Relaxed surfaces of Ba2Ti5O9 (P4/mmm)

Miller indices refer to the conventional cell with roughly a = 4.1 Å, c = 12.3 Å. A slab's termination, or an adsorbate's site, needn't be the most stable one. Unless it was free, the lattice is the bulk crystal's, which may come from another functional.

A (001) slab (4 Ba, 18 O and 10 Ti atoms, net moment 0.8 μB), relaxed in r2SCAN with the first 16 atoms held:
32
Lattice="4.0097 0 0 0 7.9862 0 0 0 26.0758" pbc="T T F"
O 2.006 3.891 6.641
O 0.073 5.933 6.648
O 2.003 7.889 6.642
O 3.937 1.94 6.658
Ti 2.117 2.077 6.74
Ti 1.894 6.074 6.736
Ba 4.001 0.007 8.578
O 2.002 1.982 8.625
Ba 0.01 4.007 8.574
O 2.008 5.976 8.616
Ti 2.005 1.997 10.596
Ti 2.005 5.99 10.599
O 2.005 0 10.727
O 0 1.997 10.729
O 2.005 3.993 10.727
O 0 5.99 10.726
Ti 4.008 1.997 12.76
O 0 4 12.811
Ti 2.005 4.023 12.762
Ti 0.001 5.99 12.76
Ti 2.004 7.957 12.762
O 4.009 7.98 12.811
O 2.005 0.002 14.865
O 4.009 1.997 14.86
O 2.005 3.991 14.866
O 0 5.99 14.872
Ti 2.005 1.997 14.991
Ti 2.005 5.989 14.976
Ba 0.001 4.006 16.76
Ba 0 7.973 16.76
O 2.004 1.997 16.887
O 2.004 5.99 16.898

A (001) slab (4 Ba, 18 O and 10 Ti atoms, net moment 0.8 μB), relaxed in r2SCAN with the first 16 atoms held:
32
Lattice="4.0097 0 0 0 7.9862 0 0 0 26.0758" pbc="T T F"
O 2.005 1.997 6.669
O 2.005 5.99 6.661
Ba 0.001 4.004 6.794
Ba 0 7.976 6.793
Ti 2.006 1.996 8.573
Ti 2.005 5.989 8.585
O 2.004 0.002 8.696
O 4.009 1.996 8.698
O 2.005 3.991 8.695
O 0 5.99 8.692
Ti 0 1.997 10.789
O 0 4 10.789
Ti 2.005 4.016 10.789
Ti 0 5.99 10.789
O 0 7.979 10.789
Ti 2.005 7.963 10.789
O 2.005 -0.001 12.837
O 0 1.995 12.829
O 2.005 3.991 12.838
O 0 5.988 12.838
Ti 2.006 1.999 12.941
Ti 2.004 5.991 12.939
O 2.002 1.983 14.92
O 2.008 5.976 14.932
Ba 4 0.007 14.973
Ba 0.01 4.008 14.977
Ti 2.118 2.078 16.804
Ti 1.893 6.074 16.809
O 3.936 1.939 16.889
O 2.006 3.891 16.906
O 0.073 5.934 16.901
O 2.003 7.89 16.906

A (001) slab with H added as an adsorbate (8 Ba, 1 H, 36 O and 20 Ti atoms, net moment 1 μB), relaxed in r2SCAN with the first 32 atoms held:
65
Lattice="-8.0194 0 0 -4.0097 -7.9862 0 0 0 26.0758" pbc="T T F"
O -10.024 -5.989 6.669
O -6.014 -5.989 6.669
O -6.014 -1.997 6.661
O -2.005 -1.997 6.661
Ba -8.019 -3.982 6.794
Ba -4.009 -3.982 6.794
Ba -8.019 -0.011 6.793
Ba -4.01 -0.011 6.793
Ti -10.023 -5.99 8.573
Ti -6.014 -5.99 8.573
Ti -6.014 -1.997 8.585
Ti -2.004 -1.997 8.585
O -10.025 -7.984 8.696
O -6.015 -7.984 8.696
O -8.02 -5.99 8.698
O -4.01 -5.99 8.698
O -6.015 -3.995 8.695
O -2.005 -3.995 8.695
O -8.02 -1.996 8.692
O -4.01 -1.996 8.692
Ti -8.019 -5.99 10.789
Ti -4.01 -5.99 10.789
O -8.019 -3.986 10.789
Ti -6.015 -3.97 10.789
O -4.01 -3.986 10.789
Ti -2.005 -3.97 10.789
Ti -8.019 -1.997 10.789
Ti -4.01 -1.997 10.789
O -8.019 -0.007 10.789
Ti -6.015 -0.023 10.789
O -4.01 -0.007 10.789
Ti -2.005 -0.023 10.789
O -8.02 -5.988 12.84
O -4.007 -5.989 12.843
O -8.022 -1.998 12.849
Ti -10.029 -5.992 12.884
Ti -6.006 -5.985 12.88
O -6.012 -3.992 12.853
O -2.006 -3.99 12.852
Ti -6.017 -2.003 12.89
O -4.01 -1.997 12.853
Ti -2.007 -1.995 12.892
O -6.016 -0.001 12.853
O -2.005 -0.001 12.851
Ba -8.022 -7.98 14.863
O -6.011 -5.975 14.937
Ba -8.038 -4.009 14.868
Ba -3.986 -3.98 14.907
O -6.022 -2.017 14.941
Ba -8.02 -0.009 14.885
O -10.034 -5.976 14.957
O -1.998 -1.996 14.966
Ti -9.93 -6.173 16.795
Ti -5.887 -5.941 16.766
Ti -6.136 -2.073 16.77
Ti -2.138 -1.823 16.801
O -6.017 -7.958 16.903
O -8.115 -5.966 16.916
O -4.06 -5.959 16.888
O -6.022 -3.996 16.894
O -7.939 -2.003 16.925
O -3.931 -2.004 16.89
O -6.007 -0.005 16.885
O -9.898 -3.921 17.207
H -8.997 -3.93 17.563

A (001) slab (8 Ba, 36 O and 20 Ti atoms, net moment 1.5 μB), relaxed in r2SCAN with the first 32 atoms held:
64
Lattice="-8.0194 0 0 -4.0097 -7.9862 0 0 0 26.0758" pbc="T T F"
O -10.024 -5.989 6.669
O -6.014 -5.989 6.669
O -6.014 -1.997 6.661
O -2.005 -1.997 6.661
Ba -8.019 -3.982 6.794
Ba -4.009 -3.982 6.794
Ba -8.019 -0.011 6.793
Ba -4.01 -0.011 6.793
Ti -10.023 -5.99 8.573
Ti -6.014 -5.99 8.573
Ti -6.014 -1.997 8.585
Ti -2.004 -1.997 8.585
O -10.025 -7.984 8.696
O -6.015 -7.984 8.696
O -8.02 -5.99 8.698
O -4.01 -5.99 8.698
O -6.015 -3.995 8.695
O -2.005 -3.995 8.695
O -8.02 -1.996 8.692
O -4.01 -1.996 8.692
Ti -8.019 -5.99 10.789
Ti -4.01 -5.99 10.789
O -8.019 -3.986 10.789
Ti -6.015 -3.97 10.789
O -4.01 -3.986 10.789
Ti -2.005 -3.97 10.789
Ti -8.019 -1.997 10.789
Ti -4.01 -1.997 10.789
O -8.019 -0.007 10.789
Ti -6.015 -0.023 10.789
O -4.01 -0.007 10.789
Ti -2.005 -0.023 10.789
O -10.024 -7.985 12.838
O -8.02 -5.989 12.829
O -4.006 -5.989 12.829
O -6.014 -3.993 12.839
O -2.004 -3.993 12.837
O -8.02 -1.996 12.837
O -4.01 -1.996 12.837
O -2.005 0 12.838
Ti -10.024 -5.993 12.944
Ti -6.014 -5.993 12.937
Ti -6.015 -2 12.94
Ti -2.005 -1.999 12.941
O -10.027 -5.977 14.921
O -6.018 -5.978 14.922
O -6.011 -1.984 14.933
O -2 -1.984 14.932
Ba -8.028 -4.003 14.976
Ba -4.02 -4.002 14.975
Ba -8.01 -0.017 14.978
Ba -3.999 -0.016 14.977
Ti -9.911 -6.074 16.805
Ti -5.9 -6.074 16.803
Ti -6.126 -2.083 16.81
Ti -2.117 -2.084 16.81
O -10.024 -7.886 16.908
O -6.011 -7.887 16.908
O -8.093 -5.936 16.89
O -4.083 -5.932 16.89
O -6.017 -3.898 16.908
O -2.007 -3.899 16.908
O -7.946 -1.942 16.901
O -3.936 -1.942 16.899
